Relaxed structures: Im-3m Na(100) on Fm-3m ThGe(100)

1 cell of Na(100) on 1 of ThGe(100), with [010] along [011]; the film is strained by +2.7% and +2.7% in the plane and −2.9% along its normal. The learned potential PET-MAD placed the film on the substrate, for up to three pairs of terminations. DFT then relaxed up to 6 Å on each side of the interface, with the rest of the substrate held and the rest of the film rigid, and the same atoms of each slab alone.

The interface (Ge4Na6Th4), relaxed in r2SCAN+rVV10:
14
Lattice="4.2951 0 0 0 4.2951 0 0 0 35.84" pbc="T T F"
Ge 0.007 0 6.886
Th 2.153 2.148 7.054
Th 0.002 0.004 10.004
Ge 2.146 2.153 9.986
Ge 0.005 0.002 13.02
Th 2.152 2.15 13.004
Th 0.008 0 15.948
Ge 2.155 2.147 16.08
Na 2.192 2.148 18.903
Na 0.057 0 20.903
Na 2.216 2.146 23.009
Na 0.076 4.293 25.228
Na 2.212 2.131 27.248
Na 0.065 4.282 29.275

The strained slab of Im-3m Na(100) alone (Na6), relaxed in r2SCAN+rVV10:
6
Lattice="4.2951 0 0 0 4.2951 0 0 0 24" pbc="T T F"
Na 2.226 2.143 6.619
Na 0.078 4.292 8.712
Na 2.227 2.147 10.836
Na 0.081 0.002 13.01
Na 2.217 2.135 15.029
Na 0.07 4.287 17.056
